Relaxed structures: Pnma PtGe(101) on Pna21 BeSiN2(010)

3 cells of PtGe(101) on 4 of BeSiN2(010), with [1-1-1] along [001]; the film is strained by +2.0% and −2.4% in the plane and +0.6% along its normal. The learned potential PET-MAD placed the film on the substrate, for up to three pairs of terminations. DFT then relaxed up to 6 Å on each side of the interface, with the rest of the substrate held and the rest of the film rigid, and the same atoms of each slab alone.

The interface (Be48Ge36N96Pt36Si48), relaxed in r2SCAN+rVV10:
264
Lattice="-9.3444 0 0 -4.6722 -9.9389 0 0 0 43.2" pbc="T T F"
N -11.029 -7.838 7.141
N -6.356 -7.838 7.141
N -6.356 -2.869 7.141
N -1.684 -2.869 7.141
N -13.398 -9.484 7.205
N -8.725 -9.484 7.205
N -8.725 -4.514 7.205
N -4.053 -4.514 7.205
Be -9.466 -7.997 7.349
Be -4.794 -7.997 7.349
Be -9.466 -3.028 7.349
Be -4.794 -3.028 7.349
Si -11.762 -9.267 7.394
Si -7.089 -9.267 7.394
Si -7.089 -4.298 7.394
Si -2.417 -4.298 7.394
Be -11.666 -7.008 8.494
Be -6.993 -7.008 8.494
N -11.081 -5.374 8.536
Si -9.334 -5.401 8.547
N -6.409 -5.374 8.536
Si -4.662 -5.401 8.547
Be -6.993 -2.039 8.494
Be -2.321 -2.039 8.494
Si -9.334 -0.431 8.547
N -6.409 -0.404 8.536
Si -4.662 -0.431 8.547
N -1.736 -0.404 8.536
N -8.773 -7.035 8.585
N -4.101 -7.035 8.585
N -8.773 -2.065 8.585
N -4.101 -2.065 8.585
N -13.457 -9.528 9.995
N -8.784 -9.528 9.995
Si -9.341 -7.881 10.02
Si -4.669 -7.881 10.02
N -11.086 -7.85 10.033
N -6.414 -7.85 10.033
N -8.784 -4.558 9.995
N -4.112 -4.558 9.995
Si -9.341 -2.912 10.02
N -6.414 -2.88 10.033
Si -4.669 -2.912 10.02
N -1.741 -2.88 10.033
Be -11.682 -9.525 10.053
Be -7.01 -9.525 10.053
Be -7.01 -4.556 10.053
Be -2.338 -4.556 10.053
N -8.751 -7.061 11.426
N -4.079 -7.061 11.426
Si -11.678 -7.032 11.441
Si -7.005 -7.032 11.441
Be -9.343 -5.38 11.442
Be -4.671 -5.38 11.442
N -8.751 -2.092 11.426
Si -7.006 -2.063 11.441
N -4.079 -2.092 11.426
Si -2.333 -2.063 11.441
Be -9.343 -0.41 11.442
Be -4.671 -0.41 11.442
N -11.116 -5.392 11.459
N -6.444 -5.392 11.459
N -6.444 -0.422 11.459
N -1.772 -0.422 11.459
N -13.426 -9.545 12.892
Si -11.678 -9.517 12.875
N -8.754 -9.545 12.892
Si -7.006 -9.517 12.875
N -11.116 -7.876 12.857
Be -9.343 -7.864 12.874
N -6.444 -7.876 12.857
Be -4.671 -7.864 12.874
N -8.754 -4.576 12.892
N -4.082 -4.576 12.892
Si -7.005 -4.548 12.875
Si -2.333 -4.548 12.875
Be -9.343 -2.895 12.874
N -6.444 -2.907 12.857
Be -4.671 -2.895 12.874
N -1.772 -2.907 12.857
Be -11.679 -7.044 14.311
N -8.78 -7.032 14.328
Be -7.007 -7.044 14.311
N -4.108 -7.032 14.328
N -11.09 -5.363 14.293
Si -9.342 -5.391 14.31
N -6.418 -5.363 14.293
Si -4.669 -5.391 14.31
N -8.78 -2.062 14.328
Be -7.007 -2.075 14.311
N -4.108 -2.062 14.328
Be -2.335 -2.075 14.311
Si -9.342 -0.422 14.31
N -6.418 -0.394 14.293
Si -4.669 -0.422 14.31
N -1.746 -0.394 14.293
N -13.452 -9.517 15.726
Be -11.679 -9.529 15.743
N -8.78 -9.517 15.726
Be -7.007 -9.529 15.743
Si -9.342 -7.876 15.744
Si -4.669 -7.876 15.744
Be -7.007 -4.559 15.743
Be -2.335 -4.559 15.743
N -8.78 -4.547 15.726
N -4.108 -4.547 15.726
Si -9.342 -2.907 15.744
Si -4.669 -2.907 15.744
N -11.09 -7.848 15.761
N -6.418 -7.848 15.761
N -6.418 -2.878 15.761
N -1.746 -2.878 15.761
N -8.754 -7.06 17.162
N -4.082 -7.06 17.162
Si -11.678 -7.032 17.18
Si -7.005 -7.032 17.18
N -11.116 -5.392 17.197
Be -9.343 -5.38 17.181
N -6.444 -5.392 17.197
Be -4.671 -5.38 17.181
N -8.754 -2.091 17.162
Si -7.006 -2.063 17.18
N -4.082 -2.091 17.162
Si -2.333 -2.063 17.18
Be -9.343 -0.41 17.181
N -6.444 -0.422 17.197
Be -4.671 -0.41 17.181
N -1.772 -0.422 17.197
N -13.427 -9.544 18.625
Si -11.679 -9.518 18.621
N -8.752 -9.537 18.631
Si -7 -9.516 18.62
N -11.118 -7.875 18.605
Be -9.345 -7.866 18.613
N -6.446 -7.874 18.605
Be -4.673 -7.869 18.608
N -8.759 -4.581 18.63
N -4.081 -4.573 18.624
Si -2.331 -4.551 18.618
Si -7.009 -4.548 18.607
Be -9.344 -2.893 18.606
N -6.44 -2.909 18.588
Be -4.672 -2.893 18.599
N -1.772 -2.908 18.598
N -11.099 -5.374 20.041
Si -9.35 -5.399 20.045
N -6.419 -5.377 20.012
Si -4.673 -5.396 20.031
N -8.787 -2.071 20.033
Be -7.012 -2.075 20.036
N -4.098 -2.051 20.044
Be -2.329 -2.064 20.035
Si -9.339 -0.424 20.045
N -6.417 -0.39 20.046
Si -4.67 -0.413 20.041
N -1.746 -0.385 20.045
Be -11.693 -7.048 20.061
N -8.793 -7.042 20.079
Be -7.016 -7.038 20.072
N -4.117 -7.037 20.061
Be -7.011 -4.575 21.448
N -4.095 -4.529 21.445
N -6.412 -2.913 21.435
Si -4.681 -2.914 21.434
N -13.432 -9.493 21.453
N -8.782 -9.507 21.487
Si -9.358 -7.875 21.5
Si -4.708 -7.877 21.474
N -8.772 -4.564 21.464
Be -2.331 -4.541 21.523
Si -9.319 -2.915 21.478
N -1.726 -2.918 21.498
Be -11.684 -9.546 21.559
Be -7.003 -9.477 21.567
N -11.101 -7.875 21.563
N -6.441 -7.824 21.558
Be -4.759 -0.517 22.733
N -4.089 -6.918 22.789
Be -9.395 -5.423 22.822
Be -4.753 -5.346 22.771
N -8.727 -2.055 22.798
N -4.015 -2.038 22.785
Si -2.281 -1.942 22.794
Be -9.357 -0.498 22.788
Si -11.68 -6.984 22.938
N -8.79 -7.02 22.903
N -11.062 -5.369 22.911
N -6.442 -5.365 22.85
Si -7.039 -2.155 22.897
N -6.369 -0.564 22.946
N -1.65 -0.397 22.86
Si -7.024 -6.994 23.019
Ge -6.634 -4.079 24.313
Ge -12.829 -9.675 24.653
Ge -4.485 -6.993 24.735
Ge -9.051 -8.088 24.777
Ge -4.071 -2.195 24.828
Ge -11.214 -5.06 24.856
Pt -1.843 -1.272 24.992
Pt -6.672 -8.021 25.11
Pt -5.606 -0.312 25.076
Pt -11.477 -7.646 25.187
Pt -4.354 -4.541 25.299
Pt -8.86 -4.469 25.415
Ge -7.402 -6.053 26.649
Pt -1.862 -3.376 26.867
Ge -8.873 -2.502 26.928
Pt -9.69 -6.734 27.042
Pt -6.565 -3.676 27.037
Pt -8.03 -0.186 27.037
Pt -3.482 -0.114 26.951
Ge -5.719 -9.26 27.086
Pt -5.094 -6.7 27.201
Ge -5.746 -1.113 27.585
Ge -11.965 -7.737 27.773
Ge -4.132 -4.404 27.809
Ge -9.131 -8.55 28.639
Ge -10.716 -5.162 28.647
Ge -2.914 -1.911 28.604
Ge -7.547 -3.873 29.305
Ge -5.998 -7.197 29.412
Pt -5.224 -2.844 29.435
Ge -9.031 -0.54 29.374
Pt -6.752 -9.579 29.5
Pt -11.381 -9.529 29.5
Pt -8.348 -6.217 29.538
Pt -3.617 -6.216 29.533
Pt -9.895 -2.863 29.506
Pt -9.146 -8.57 31.142
Pt -4.475 -8.569 31.078
Pt -10.704 -5.257 31.142
Pt -6.033 -5.255 31.078
Pt -7.59 -1.942 31.078
Pt -2.917 -1.944 31.142
Ge -11.506 -7.618 31.258
Ge -3.719 -4.305 31.258
Ge -5.276 -0.992 31.258
Ge -6.765 -9.53 31.976
Ge -8.322 -6.217 31.976
Ge -9.88 -2.904 31.976
Ge -5.484 -7.027 32.849
Ge -7.042 -3.715 32.849
Ge -8.599 -0.402 32.849
Ge -10.074 -8.942 33.634
Pt -12.519 -8.009 33.602
Ge -11.631 -5.629 33.634
Pt -4.732 -4.696 33.602
Ge -3.844 -2.316 33.634
Pt -6.29 -1.383 33.602
Pt -7.733 -7.958 33.663
Pt -9.291 -4.645 33.663
Pt -1.504 -1.332 33.663
Pt -10.232 -7.028 35.158
Pt -2.445 -3.715 35.158
Pt -4.003 -0.402 35.158
Pt -5.5 -7.031 35.321
Pt -7.057 -3.718 35.321
Pt -8.614 -0.405 35.321
Ge -6.367 -9.414 35.559
Ge -7.925 -6.101 35.559
Ge -9.482 -2.788 35.559
Ge -12.485 -7.976 36.103
Ge -4.698 -4.663 36.103
Ge -6.255 -1.35 36.103
